Relaxed surfaces of Zr4O (R-3)

Miller indices refer to the conventional cell with roughly a = 5.7 Å, c = 31.1 Å. A slab's termination, or an adsorbate's site, needn't be the most stable one. Unless it was free, the lattice is the bulk crystal's, which may come from another functional.

A (11-26) slab (24 O and 96 Zr atoms), relaxed in RPBE:
120
Lattice="12.3669 0 0 -5.2346 19.0004 0 0 0 24.9996" pbc="T T F"
O 7.076 18.954 7.734
Zr 5.236 18.31 8.496
Zr 3.376 2.603 8.646
O 0.453 6.919 8.603
O 6.663 6.931 8.607
Zr 0.741 12.087 8.64
Zr 6.919 12.119 8.614
O -2.136 16.378 8.565
O 4.016 16.402 8.576
Zr 9.516 2.564 8.719
Zr 8.583 5.747 8.678
Zr 2.449 5.767 8.706
Zr 1.541 8.907 8.705
Zr 7.731 8.946 8.72
Zr -0.158 15.237 8.681
Zr 5.974 15.248 8.708
Zr -1.012 18.382 8.669
Zr -4.1 17.57 8.808
Zr 0.182 1.655 8.933
Zr 6.353 1.772 8.993
Zr -0.71 5.066 9.012
Zr -2.464 11.25 8.999
Zr 3.731 11.243 9
Zr 2.907 14.434 9.041
Zr -3.285 14.495 9.018
Zr 5.515 4.97 9.088
Zr -1.575 8.039 9.115
Zr 4.659 8.008 9.092
Zr 2.048 17.503 9.094
O 9.751 4.399 10.021
O 7.136 13.909 10.017
Zr 2.446 0.675 10.931
Zr 8.606 0.687 11.014
Zr 1.625 3.817 11.002
Zr 7.762 3.8 11.016
Zr 6.94 7.049 11.038
Zr -0.156 10.204 11.023
Zr -1.015 13.325 11.014
Zr 5.156 13.278 11.02
Zr -1.867 16.489 11.028
Zr 4.299 16.514 11.009
Zr 0.754 6.976 11.065
Zr 6.008 10.161 11.063
O 0.456 1.835 11.182
O 6.628 1.815 11.239
O -2.169 11.319 11.233
O 4.017 11.307 11.247
Zr 4.655 2.977 11.424
Zr 10.883 3.01 11.416
Zr 2.044 12.472 11.418
Zr 8.25 12.505 11.397
Zr 6.44 18.864 11.432
Zr 9.985 6.108 11.498
Zr 3.789 6.163 11.521
Zr 2.89 9.325 11.474
Zr 9.073 9.372 11.52
Zr 1.179 15.63 11.48
Zr 7.384 15.641 11.479
Zr 0.271 18.84 11.462
O 7.126 8.778 12.546
O 4.522 18.28 12.453
Zr 0.726 1.895 13.479
Zr 6.897 1.95 13.501
Zr -0.99 8.218 13.537
Zr -1.898 11.428 13.519
Zr 4.264 11.417 13.521
Zr -3.609 17.733 13.525
Zr 2.575 17.686 13.479
Zr 5.999 5.048 13.584
Zr -0.14 5.081 13.576
Zr 5.207 8.195 13.568
Zr -2.763 14.587 13.582
Zr 3.398 14.553 13.602
O 4.059 6.223 13.817
O 10.254 6.243 13.761
O 1.45 15.739 13.766
O 7.63 15.752 13.752
Zr 3.761 1.082 13.935
Zr 5.639 16.897 13.936
Zr 9.942 1.009 13.962
Zr 2.89 4.241 13.997
Zr 9.12 4.258 13.983
Zr 8.276 7.371 13.985
Zr 7.348 10.545 13.991
Zr 1.147 10.569 13.971
Zr 0.296 13.733 13.986
Zr 6.492 13.78 13.98
Zr -0.563 16.855 13.977
Zr 2.069 7.383 14.069
O 7.131 3.659 14.979
O 4.511 13.149 14.982
Zr 6.09 0.019 15.885
Zr 12.223 0.05 15.908
Zr 11.367 3.088 15.911
Zr 9.599 9.556 15.906
Zr 5.225 2.992 15.988
Zr 10.529 6.286 16.006
Zr 2.565 12.563 15.982
Zr 8.741 12.624 15.959
Zr 1.744 15.809 16.001
Zr 7.917 15.816 15.999
Zr 4.333 6.403 16.066
Zr 3.381 9.489 16.192
Zr 2.066 2.291 16.294
Zr 8.298 2.311 16.322
Zr 7.365 5.494 16.281
Zr 0.292 8.677 16.33
Zr -0.561 11.821 16.319
Zr 5.673 11.81 16.292
Zr 3.916 18.112 16.28
Zr -2.26 18.151 16.294
O 4.062 1.139 16.396
O 10.219 1.127 16.393
Zr 1.139 5.455 16.354
O 1.417 10.681 16.434
O 7.632 10.656 16.423
Zr 4.728 14.94 16.385
Zr -1.46 14.972 16.36
Zr 6.411 8.748 16.503
O 4.571 8.104 17.265

A (11-26) slab with H added as an adsorbate (1 H, 24 O and 96 Zr atoms), relaxed in RPBE with the first 61 atoms held:
121
Lattice="12.3669 0 0 -5.2346 19.0004 0 0 0 24.9996" pbc="T T F"
O 7.076 18.954 6.484
Zr 5.236 18.31 7.246
O -2.136 16.378 7.315
O 4.016 16.402 7.326
Zr 3.376 2.603 7.396
Zr 8.583 5.747 7.428
O 0.453 6.919 7.353
O 6.663 6.931 7.357
Zr 0.741 12.087 7.39
Zr 6.919 12.119 7.364
Zr -0.158 15.237 7.431
Zr -1.012 18.382 7.419
Zr 9.516 2.564 7.469
Zr 2.449 5.767 7.456
Zr 1.541 8.907 7.455
Zr 7.731 8.946 7.47
Zr 5.974 15.248 7.458
Zr -4.1 17.57 7.558
Zr 0.182 1.655 7.683
Zr 6.353 1.772 7.743
Zr -2.464 11.25 7.749
Zr 5.515 4.97 7.838
Zr -0.71 5.066 7.762
Zr 4.659 8.008 7.842
Zr 3.731 11.243 7.75
Zr 2.907 14.434 7.791
Zr -3.285 14.495 7.768
Zr 2.048 17.503 7.844
Zr -1.575 8.039 7.865
O 9.751 4.399 8.771
O 7.136 13.909 8.767
Zr 2.446 0.675 9.681
Zr 8.606 0.687 9.764
Zr 1.625 3.817 9.752
Zr 7.762 3.8 9.766
Zr 0.754 6.976 9.815
Zr 6.94 7.049 9.788
Zr -0.156 10.204 9.773
Zr 6.008 10.161 9.813
Zr -1.015 13.325 9.764
Zr 5.156 13.278 9.77
Zr -1.867 16.489 9.778
Zr 4.299 16.514 9.759
O 0.456 1.835 9.932
O 6.628 1.815 9.989
O -2.169 11.319 9.983
O 4.017 11.307 9.997
Zr 8.25 12.505 10.147
Zr 4.655 2.977 10.174
Zr 10.883 3.01 10.166
Zr 9.985 6.108 10.248
Zr 2.89 9.325 10.224
Zr 2.044 12.472 10.168
Zr 1.179 15.63 10.23
Zr 7.384 15.641 10.229
Zr 0.271 18.84 10.212
Zr 6.44 18.864 10.182
Zr 3.789 6.163 10.271
Zr 9.073 9.372 10.27
O 4.522 18.28 11.203
O 7.126 8.778 11.296
Zr 0.724 1.894 12.228
Zr 6.895 1.959 12.247
Zr 2.584 17.685 12.241
Zr -0.141 5.08 12.324
Zr 5.994 5.051 12.332
Zr -0.991 8.218 12.288
Zr 5.206 8.198 12.321
Zr -1.902 11.425 12.27
Zr 4.268 11.417 12.27
Zr 3.398 14.541 12.334
Zr -2.764 14.59 12.336
Zr -3.608 17.734 12.274
O 10.254 6.244 12.51
O 1.447 15.73 12.517
O 7.632 15.755 12.5
O 4.056 6.224 12.567
Zr 9.934 1.017 12.708
Zr 3.761 1.088 12.684
Zr 2.89 4.24 12.748
Zr 9.117 4.264 12.733
Zr 8.277 7.374 12.735
Zr 7.353 10.543 12.742
Zr 1.149 10.563 12.721
Zr 0.291 13.735 12.735
Zr 6.505 13.774 12.722
Zr -0.559 16.854 12.726
Zr 5.642 16.895 12.693
Zr 2.067 7.38 12.819
O 7.127 3.667 13.725
O 4.525 13.152 13.739
Zr 6.11 0.025 14.622
Zr 12.227 0.046 14.652
Zr 5.225 2.991 14.737
Zr 11.365 3.087 14.654
Zr 9.6 9.556 14.663
Zr 2.561 12.557 14.719
Zr 8.743 12.625 14.707
Zr 1.75 15.83 14.729
Zr 7.916 15.818 14.748
Zr 10.53 6.286 14.756
Zr 4.329 6.401 14.817
Zr 3.379 9.486 14.942
Zr 2.066 2.289 15.041
Zr 7.361 5.502 15.026
Zr 5.673 11.797 15.043
Zr -2.254 18.153 15.045
O 4.07 1.135 15.144
O 10.205 1.132 15.133
Zr 8.291 2.323 15.072
Zr 1.138 5.451 15.103
Zr 0.293 8.676 15.081
Zr -0.562 11.821 15.068
Zr 4.733 14.94 15.095
Zr -1.448 14.976 15.11
Zr 3.939 18.14 15.094
O 1.417 10.682 15.183
O 7.631 10.656 15.176
Zr 6.41 8.745 15.256
O 4.568 8.102 16.018
H 3.415 16.323 16.036

A (11-26) slab with H added as an adsorbate (1 H, 24 O and 96 Zr atoms), relaxed in RPBE with the first 61 atoms held:
121
Lattice="12.3669 0 0 -5.2346 19.0004 0 0 0 24.9996" pbc="T T F"
O 7.076 18.954 6.484
Zr 5.236 18.31 7.246
O -2.136 16.378 7.315
O 4.016 16.402 7.326
Zr 3.376 2.603 7.396
Zr 8.583 5.747 7.428
O 0.453 6.919 7.353
O 6.663 6.931 7.357
Zr 0.741 12.087 7.39
Zr 6.919 12.119 7.364
Zr -0.158 15.237 7.431
Zr -1.012 18.382 7.419
Zr 9.516 2.564 7.469
Zr 2.449 5.767 7.456
Zr 1.541 8.907 7.455
Zr 7.731 8.946 7.47
Zr 5.974 15.248 7.458
Zr -4.1 17.57 7.558
Zr 0.182 1.655 7.683
Zr 6.353 1.772 7.743
Zr -2.464 11.25 7.749
Zr 5.515 4.97 7.838
Zr -0.71 5.066 7.762
Zr 4.659 8.008 7.842
Zr 3.731 11.243 7.75
Zr 2.907 14.434 7.791
Zr -3.285 14.495 7.768
Zr 2.048 17.503 7.844
Zr -1.575 8.039 7.865
O 9.751 4.399 8.771
O 7.136 13.909 8.767
Zr 2.446 0.675 9.681
Zr 8.606 0.687 9.764
Zr 1.625 3.817 9.752
Zr 7.762 3.8 9.766
Zr 0.754 6.976 9.815
Zr 6.94 7.049 9.788
Zr -0.156 10.204 9.773
Zr 6.008 10.161 9.813
Zr -1.015 13.325 9.764
Zr 5.156 13.278 9.77
Zr -1.867 16.489 9.778
Zr 4.299 16.514 9.759
O 0.456 1.835 9.932
O 6.628 1.815 9.989
O -2.169 11.319 9.983
O 4.017 11.307 9.997
Zr 8.25 12.505 10.147
Zr 4.655 2.977 10.174
Zr 10.883 3.01 10.166
Zr 9.985 6.108 10.248
Zr 2.89 9.325 10.224
Zr 2.044 12.472 10.168
Zr 1.179 15.63 10.23
Zr 7.384 15.641 10.229
Zr 0.271 18.84 10.212
Zr 6.44 18.864 10.182
Zr 3.789 6.163 10.271
Zr 9.073 9.372 10.27
O 4.522 18.28 11.203
O 7.126 8.778 11.296
Zr 0.729 1.896 12.229
Zr 2.582 17.695 12.231
Zr 6.892 1.929 12.254
Zr 5.996 5.04 12.335
Zr -0.143 5.079 12.324
Zr -0.992 8.217 12.289
Zr 5.207 8.193 12.317
Zr -1.902 11.432 12.271
Zr 4.263 11.418 12.272
Zr 3.389 14.548 12.339
Zr -2.762 14.592 12.325
Zr -3.61 17.734 12.268
O 10.253 6.243 12.51
O 1.453 15.738 12.528
O 7.632 15.754 12.498
O 4.058 6.222 12.567
Zr 9.955 1.018 12.708
Zr 3.763 1.098 12.693
Zr 2.888 4.244 12.749
Zr 9.115 4.26 12.728
Zr 8.274 7.371 12.736
Zr 7.347 10.545 12.743
Zr 1.147 10.575 12.725
Zr 0.285 13.736 12.737
Zr 6.497 13.778 12.724
Zr -0.558 16.872 12.722
Zr 5.644 16.894 12.694
Zr 2.068 7.386 12.818
O 7.127 3.651 13.73
O 4.508 13.153 13.729
Zr 12.226 0.045 14.657
Zr 5.221 2.991 14.741
Zr 11.368 3.09 14.656
Zr 9.601 9.556 14.651
Zr 2.568 12.551 14.732
Zr 8.748 12.624 14.703
Zr 7.917 15.819 14.746
Zr 1.749 15.879 14.749
Zr 0.854 18.985 14.738
Zr 10.526 6.286 14.756
Zr 4.333 6.403 14.816
Zr 3.381 9.488 14.938
Zr 2.066 2.299 15.047
Zr 7.363 5.498 15.029
Zr 5.673 11.82 15.046
Zr -2.273 18.161 15.042
O 10.223 1.124 15.139
Zr 8.302 2.322 15.066
Zr 1.137 5.46 15.101
Zr 0.29 8.681 15.082
Zr -0.562 11.83 15.069
Zr -1.451 14.994 15.096
Zr 4.728 14.957 15.088
Zr 3.859 18.167 15.08
O 4.067 1.146 15.159
O 1.414 10.682 15.187
O 7.63 10.662 15.173
Zr 6.412 8.754 15.255
H 2.002 17.613 15.928
O 4.574 8.106 16.014

A (11-26) slab with Cl added as an adsorbate (1 Cl, 24 O and 96 Zr atoms), relaxed in RPBE with the first 61 atoms held:
121
Lattice="12.3669 0 0 -5.2346 19.0004 0 0 0 24.9996" pbc="T T F"
O 7.076 18.954 6.484
Zr 5.236 18.31 7.246
O -2.136 16.378 7.315
O 4.016 16.402 7.326
Zr 3.376 2.603 7.396
Zr 8.583 5.747 7.428
O 0.453 6.919 7.353
O 6.663 6.931 7.357
Zr 0.741 12.087 7.39
Zr 6.919 12.119 7.364
Zr -0.158 15.237 7.431
Zr -1.012 18.382 7.419
Zr 9.516 2.564 7.469
Zr 2.449 5.767 7.456
Zr 1.541 8.907 7.455
Zr 7.731 8.946 7.47
Zr 5.974 15.248 7.458
Zr -4.1 17.57 7.558
Zr 0.182 1.655 7.683
Zr 6.353 1.772 7.743
Zr -2.464 11.25 7.749
Zr 5.515 4.97 7.838
Zr -0.71 5.066 7.762
Zr 4.659 8.008 7.842
Zr 3.731 11.243 7.75
Zr 2.907 14.434 7.791
Zr -3.285 14.495 7.768
Zr 2.048 17.503 7.844
Zr -1.575 8.039 7.865
O 9.751 4.399 8.771
O 7.136 13.909 8.767
Zr 2.446 0.675 9.681
Zr 8.606 0.687 9.764
Zr 1.625 3.817 9.752
Zr 7.762 3.8 9.766
Zr 0.754 6.976 9.815
Zr 6.94 7.049 9.788
Zr -0.156 10.204 9.773
Zr 6.008 10.161 9.813
Zr -1.015 13.325 9.764
Zr 5.156 13.278 9.77
Zr -1.867 16.489 9.778
Zr 4.299 16.514 9.759
O 0.456 1.835 9.932
O 6.628 1.815 9.989
O -2.169 11.319 9.983
O 4.017 11.307 9.997
Zr 8.25 12.505 10.147
Zr 4.655 2.977 10.174
Zr 10.883 3.01 10.166
Zr 9.985 6.108 10.248
Zr 2.89 9.325 10.224
Zr 2.044 12.472 10.168
Zr 1.179 15.63 10.23
Zr 7.384 15.641 10.229
Zr 0.271 18.84 10.212
Zr 6.44 18.864 10.182
Zr 3.789 6.163 10.271
Zr 9.073 9.372 10.27
O 4.522 18.28 11.203
O 7.126 8.778 11.296
Zr 0.728 1.901 12.224
Zr 6.897 1.962 12.247
Zr 2.577 17.684 12.247
Zr -0.139 5.084 12.32
Zr 5.993 5.054 12.328
Zr -0.99 8.219 12.287
Zr 5.207 8.199 12.324
Zr -1.902 11.422 12.268
Zr 4.267 11.413 12.264
Zr 3.4 14.541 12.343
Zr -2.762 14.585 12.33
Zr -3.612 17.731 12.27
O 10.257 6.247 12.509
O 1.446 15.727 12.506
O 7.628 15.753 12.498
O 4.056 6.226 12.566
Zr 9.938 1.02 12.702
Zr 3.759 1.087 12.681
Zr 2.89 4.242 12.746
Zr 9.118 4.269 12.728
Zr 8.28 7.376 12.732
Zr 7.359 10.539 12.74
Zr 1.151 10.557 12.718
Zr 0.292 13.732 12.732
Zr 6.511 13.766 12.72
Zr -0.558 16.848 12.727
Zr 5.629 16.889 12.722
Zr 2.067 7.379 12.818
O 7.127 3.675 13.717
O 4.528 13.138 13.724
Zr 6.106 0.043 14.604
Zr 12.236 0.062 14.639
Zr 11.372 3.096 14.644
Zr 5.227 2.999 14.732
Zr 9.602 9.552 14.666
Zr 2.568 12.542 14.708
Zr 8.743 12.621 14.705
Zr 1.723 15.804 14.714
Zr 7.933 15.807 14.739
Zr 10.53 6.286 14.754
Zr 4.328 6.397 14.816
Zr 3.38 9.475 14.941
Zr 2.072 2.293 15.04
Zr 7.36 5.51 15.021
Zr 5.677 11.777 15.038
Zr -2.252 18.152 15.041
O 4.073 1.136 15.137
O 10.212 1.153 15.131
Zr 8.292 2.345 15.071
Zr 1.138 5.454 15.103
Zr 0.293 8.675 15.08
Zr -0.56 11.818 15.066
Zr 4.774 14.856 15.136
Zr -1.437 14.971 15.1
Zr 3.951 18.203 15.124
O 7.64 10.647 15.179
O 1.418 10.676 15.177
Zr 6.41 8.738 15.258
O 4.57 8.095 16.02
Cl 3.458 16.327 16.887

A (11-26) slab with Cl added as an adsorbate (1 Cl, 24 O and 96 Zr atoms), relaxed in RPBE with the first 61 atoms held:
121
Lattice="12.3669 0 0 -5.2346 19.0004 0 0 0 24.9996" pbc="T T F"
O 7.076 18.954 6.484
Zr 5.236 18.31 7.246
O -2.136 16.378 7.315
O 4.016 16.402 7.326
Zr 3.376 2.603 7.396
Zr 8.583 5.747 7.428
O 0.453 6.919 7.353
O 6.663 6.931 7.357
Zr 0.741 12.087 7.39
Zr 6.919 12.119 7.364
Zr -0.158 15.237 7.431
Zr -1.012 18.382 7.419
Zr 9.516 2.564 7.469
Zr 2.449 5.767 7.456
Zr 1.541 8.907 7.455
Zr 7.731 8.946 7.47
Zr 5.974 15.248 7.458
Zr -4.1 17.57 7.558
Zr 0.182 1.655 7.683
Zr 6.353 1.772 7.743
Zr -2.464 11.25 7.749
Zr 5.515 4.97 7.838
Zr -0.71 5.066 7.762
Zr 4.659 8.008 7.842
Zr 3.731 11.243 7.75
Zr 2.907 14.434 7.791
Zr -3.285 14.495 7.768
Zr 2.048 17.503 7.844
Zr -1.575 8.039 7.865
O 9.751 4.399 8.771
O 7.136 13.909 8.767
Zr 2.446 0.675 9.681
Zr 8.606 0.687 9.764
Zr 1.625 3.817 9.752
Zr 7.762 3.8 9.766
Zr 0.754 6.976 9.815
Zr 6.94 7.049 9.788
Zr -0.156 10.204 9.773
Zr 6.008 10.161 9.813
Zr -1.015 13.325 9.764
Zr 5.156 13.278 9.77
Zr -1.867 16.489 9.778
Zr 4.299 16.514 9.759
O 0.456 1.835 9.932
O 6.628 1.815 9.989
O -2.169 11.319 9.983
O 4.017 11.307 9.997
Zr 8.25 12.505 10.147
Zr 4.655 2.977 10.174
Zr 10.883 3.01 10.166
Zr 9.985 6.108 10.248
Zr 2.89 9.325 10.224
Zr 2.044 12.472 10.168
Zr 1.179 15.63 10.23
Zr 7.384 15.641 10.229
Zr 0.271 18.84 10.212
Zr 6.44 18.864 10.182
Zr 3.789 6.163 10.271
Zr 9.073 9.372 10.27
O 4.522 18.28 11.203
O 7.126 8.778 11.296
Zr 0.72 1.887 12.226
Zr 6.895 1.938 12.249
Zr 2.575 17.69 12.239
Zr 6.003 5.039 12.337
Zr -0.139 5.078 12.324
Zr -0.994 8.214 12.287
Zr 5.206 8.189 12.317
Zr -1.901 11.432 12.27
Zr 4.262 11.42 12.27
Zr -2.769 14.598 12.339
Zr -3.613 17.736 12.278
Zr 3.405 14.558 12.365
O 10.252 6.236 12.51
O 1.455 15.741 12.513
O 7.625 15.759 12.53
O 4.062 6.212 12.566
Zr 5.633 16.889 12.643
Zr 9.965 0.994 12.722
Zr 3.764 1.08 12.68
Zr 2.889 4.232 12.747
Zr 9.125 4.246 12.735
Zr 8.272 7.363 12.739
Zr 7.346 10.538 12.744
Zr 1.14 10.562 12.722
Zr 0.298 13.734 12.74
Zr 6.494 13.775 12.738
Zr -0.551 16.86 12.721
Zr 2.07 7.374 12.822
O 7.146 3.638 13.735
O 4.502 13.149 13.74
Zr 6.094 0.005 14.638
Zr 11.367 3.082 14.646
Zr 9.603 9.558 14.647
Zr 5.233 2.976 14.737
Zr 2.558 12.556 14.728
Zr 8.737 12.624 14.709
Zr 1.749 15.797 14.749
Zr 12.23 0.067 14.751
Zr 10.532 6.283 14.755
Zr 4.338 6.394 14.814
Zr 7.861 15.841 14.776
Zr 3.381 9.483 14.934
Zr 2.067 2.261 15.04
Zr 7.371 5.469 15.032
Zr 5.669 11.8 15.04
Zr 3.982 18.026 15.042
Zr -2.267 18.149 15.023
O 4.068 1.128 15.146
Zr 8.305 2.256 15.069
Zr 1.14 5.443 15.106
Zr 0.292 8.667 15.08
Zr -0.565 11.823 15.071
Zr -1.474 14.99 15.103
O 10.223 1.122 15.156
O 1.408 10.67 15.182
O 7.629 10.651 15.175
Zr 4.749 14.891 15.19
Zr 6.417 8.736 15.257
O 4.576 8.098 16.008
Cl 5.966 16.813 16.713

A (11-26) slab (24 O and 96 Zr atoms), relaxed in r2SCAN:
120
Lattice="12.2543 0 0 -5.2147 18.8739 0 0 0 24.9266" pbc="T T F"
O 6.981 18.822 7.741
Zr 5.155 18.185 8.472
Zr 3.347 2.579 8.623
O 0.437 6.875 8.623
O 6.587 6.883 8.63
Zr 0.722 12 8.614
Zr 6.841 12.047 8.593
O -2.139 16.269 8.591
O 3.952 16.288 8.598
Zr -1.027 18.255 8.647
Zr 9.428 2.549 8.708
Zr 2.422 5.736 8.682
Zr 8.497 5.707 8.667
Zr 1.513 8.846 8.682
Zr 7.643 8.885 8.704
Zr -0.176 15.139 8.66
Zr 5.897 15.146 8.701
Zr -4.097 17.446 8.799
Zr 0.173 1.639 8.922
Zr 6.287 1.76 8.98
Zr -0.722 5.028 9.001
Zr -2.467 11.177 8.981
Zr 3.674 11.169 8.982
Zr 2.853 14.341 9.025
Zr -3.284 14.397 9.011
Zr 5.45 4.939 9.076
Zr 4.594 7.942 9.07
Zr -1.581 7.974 9.094
Zr 1.994 17.377 9.074
O 9.645 4.367 10.005
O 7.042 13.814 10.002
Zr 2.408 0.669 10.903
Zr 8.513 0.679 10.996
Zr 1.601 3.783 10.972
Zr 7.677 3.767 10.991
Zr 0.726 6.926 11.035
Zr 6.855 7.005 11.015
Zr -0.186 10.132 10.996
Zr 5.924 10.087 11.041
Zr -1.031 13.226 10.985
Zr 5.082 13.182 10.992
Zr -1.881 16.376 11.003
Zr 4.228 16.406 10.987
O 0.441 1.823 11.152
O 6.558 1.799 11.21
O -2.176 11.241 11.199
O 3.957 11.226 11.214
Zr 4.601 2.947 11.401
Zr 10.771 2.99 11.39
Zr 2.834 9.266 11.443
Zr 2 12.382 11.394
Zr 8.146 12.418 11.368
Zr 0.228 18.718 11.436
Zr 6.341 18.741 11.405
Zr 3.729 6.114 11.504
Zr 9.87 6.06 11.471
Zr 8.961 9.311 11.491
Zr 1.132 15.523 11.463
Zr 7.278 15.53 11.455
O 4.439 18.155 12.418
O 7.033 8.715 12.509
Zr 0.703 1.882 13.422
Zr 2.51 17.559 13.435
Zr 6.817 1.936 13.456
Zr -0.169 5.049 13.525
Zr 5.915 5.006 13.537
Zr 5.131 8.129 13.522
Zr -1.011 8.152 13.49
Zr -1.914 11.347 13.463
Zr 4.194 11.341 13.471
Zr -2.782 14.488 13.533
Zr -3.617 17.604 13.483
Zr 3.326 14.452 13.558
O 10.128 6.197 13.716
O 1.393 15.63 13.727
O 7.515 15.644 13.713
O 3.991 6.173 13.774
Zr 9.832 0.991 13.912
Zr 3.706 1.07 13.892
Zr 9.009 4.229 13.936
Zr 8.174 7.317 13.931
Zr 1.099 10.494 13.924
Zr 7.244 10.464 13.94
Zr 0.249 13.644 13.941
Zr 6.389 13.688 13.934
Zr -0.597 16.738 13.931
Zr 5.548 16.783 13.886
Zr 2.831 4.214 13.955
Zr 2.024 7.327 14.023
O 7.041 3.629 14.921
O 4.43 13.056 14.924
Zr 6.013 0.022 15.833
Zr 12.092 0.054 15.857
Zr 5.154 2.968 15.925
Zr 11.236 3.057 15.851
Zr 10.399 6.236 15.947
Zr 9.478 9.493 15.853
Zr 2.501 12.474 15.915
Zr 8.619 12.529 15.902
Zr 1.684 15.694 15.945
Zr 7.798 15.701 15.945
Zr 4.26 6.357 16.005
Zr 3.314 9.424 16.127
Zr 2.01 2.261 16.245
Zr 7.259 5.447 16.218
Zr 5.575 11.724 16.226
Zr -2.295 18.024 16.245
Zr 3.829 17.985 16.223
O 3.996 1.121 16.303
O 10.1 1.113 16.297
Zr 8.189 2.289 16.259
Zr 1.085 5.418 16.304
Zr 0.245 8.615 16.279
O 1.356 10.601 16.336
O 7.52 10.582 16.328
Zr -0.606 11.731 16.267
Zr 4.631 14.823 16.334
Zr -1.505 14.87 16.312
Zr 6.316 8.686 16.455
O 4.491 8.048 17.186

A (11-26) slab with F added as an adsorbate (1 F, 24 O and 96 Zr atoms), relaxed in r2SCAN with the first 61 atoms held:
121
Lattice="12.2543 0 0 -5.2147 18.8739 0 0 0 24.9266" pbc="T T F"
O 6.981 18.822 6.491
Zr 5.155 18.185 7.222
Zr 6.841 12.047 7.343
O -2.139 16.269 7.341
O 3.952 16.288 7.348
Zr 3.347 2.579 7.373
Zr 2.422 5.736 7.432
Zr 8.497 5.707 7.417
O 0.437 6.875 7.373
O 6.587 6.883 7.38
Zr 1.513 8.846 7.432
Zr 0.722 12 7.364
Zr -0.176 15.139 7.41
Zr -1.027 18.255 7.397
Zr 9.428 2.549 7.458
Zr 7.643 8.885 7.454
Zr 5.897 15.146 7.451
Zr -4.097 17.446 7.549
Zr 0.173 1.639 7.672
Zr 6.287 1.76 7.73
Zr -2.467 11.177 7.731
Zr 3.674 11.169 7.732
Zr 5.45 4.939 7.826
Zr -0.722 5.028 7.751
Zr 4.594 7.942 7.82
Zr -1.581 7.974 7.844
Zr 2.853 14.341 7.775
Zr -3.284 14.397 7.761
Zr 1.994 17.377 7.824
O 9.645 4.367 8.755
O 7.042 13.814 8.752
Zr 2.408 0.669 9.653
Zr 8.513 0.679 9.746
Zr 1.601 3.783 9.722
Zr 7.677 3.767 9.741
Zr -0.186 10.132 9.746
Zr -1.031 13.226 9.735
Zr 5.082 13.182 9.742
Zr 4.228 16.406 9.737
Zr 0.726 6.926 9.785
Zr 6.855 7.005 9.765
Zr 5.924 10.087 9.791
Zr -1.881 16.376 9.753
O 0.441 1.823 9.902
O -2.176 11.241 9.949
O 6.558 1.799 9.96
O 3.957 11.226 9.964
Zr 10.771 2.99 10.14
Zr 2 12.382 10.144
Zr 8.146 12.418 10.118
Zr 4.601 2.947 10.151
Zr 9.87 6.06 10.221
Zr 2.834 9.266 10.193
Zr 8.961 9.311 10.241
Zr 1.132 15.523 10.213
Zr 7.278 15.53 10.205
Zr 0.228 18.718 10.186
Zr 6.341 18.741 10.155
Zr 3.729 6.114 10.254
O 4.439 18.155 11.168
O 7.033 8.715 11.259
Zr 0.702 1.889 12.17
Zr 6.816 1.946 12.202
Zr -1.01 8.152 12.24
Zr -1.919 11.337 12.214
Zr 4.199 11.341 12.217
Zr -3.622 17.602 12.231
Zr 2.517 17.557 12.214
Zr 5.912 5.012 12.282
Zr -0.168 5.051 12.272
Zr 5.13 8.132 12.274
Zr 3.327 14.445 12.306
Zr -2.784 14.487 12.286
O 3.991 6.175 12.522
O 10.13 6.199 12.464
O 1.383 15.618 12.477
O 7.515 15.643 12.458
Zr 3.698 1.076 12.636
Zr 9.83 1.002 12.654
Zr 2.832 4.215 12.704
Zr 9.008 4.236 12.683
Zr 8.176 7.321 12.68
Zr 1.101 10.487 12.668
Zr 7.251 10.459 12.692
Zr 0.238 13.643 12.686
Zr 6.404 13.676 12.675
Zr -0.598 16.733 12.675
Zr 5.543 16.777 12.662
Zr 2.023 7.324 12.774
O 7.04 3.64 13.664
O 4.451 13.053 13.679
Zr 6.016 0.044 14.55
Zr 12.106 0.062 14.592
Zr 11.236 3.064 14.59
Zr 9.483 9.485 14.61
Zr 2.508 12.453 14.646
Zr 8.627 12.524 14.649
Zr 5.155 2.975 14.669
Zr 10.401 6.239 14.695
Zr 1.652 15.694 14.659
Zr 7.798 15.695 14.691
Zr 4.258 6.351 14.754
Zr 3.319 9.414 14.873
O 4.006 1.118 15.045
O 10.088 1.125 15.031
Zr 2.017 2.262 14.991
Zr 8.183 2.303 15.006
Zr 7.258 5.457 14.962
Zr 0.247 8.62 15.029
Zr -0.599 11.742 15.012
Zr 5.583 11.703 14.982
Zr -2.287 18.022 14.992
Zr 3.881 18.038 15.034
Zr 1.087 5.418 15.052
O 1.363 10.601 15.076
O 7.524 10.576 15.083
Zr 4.667 14.792 15.05
Zr -1.492 14.877 15.058
Zr 6.32 8.676 15.211
O 4.493 8.041 15.936
F 3.408 16.211 16.125
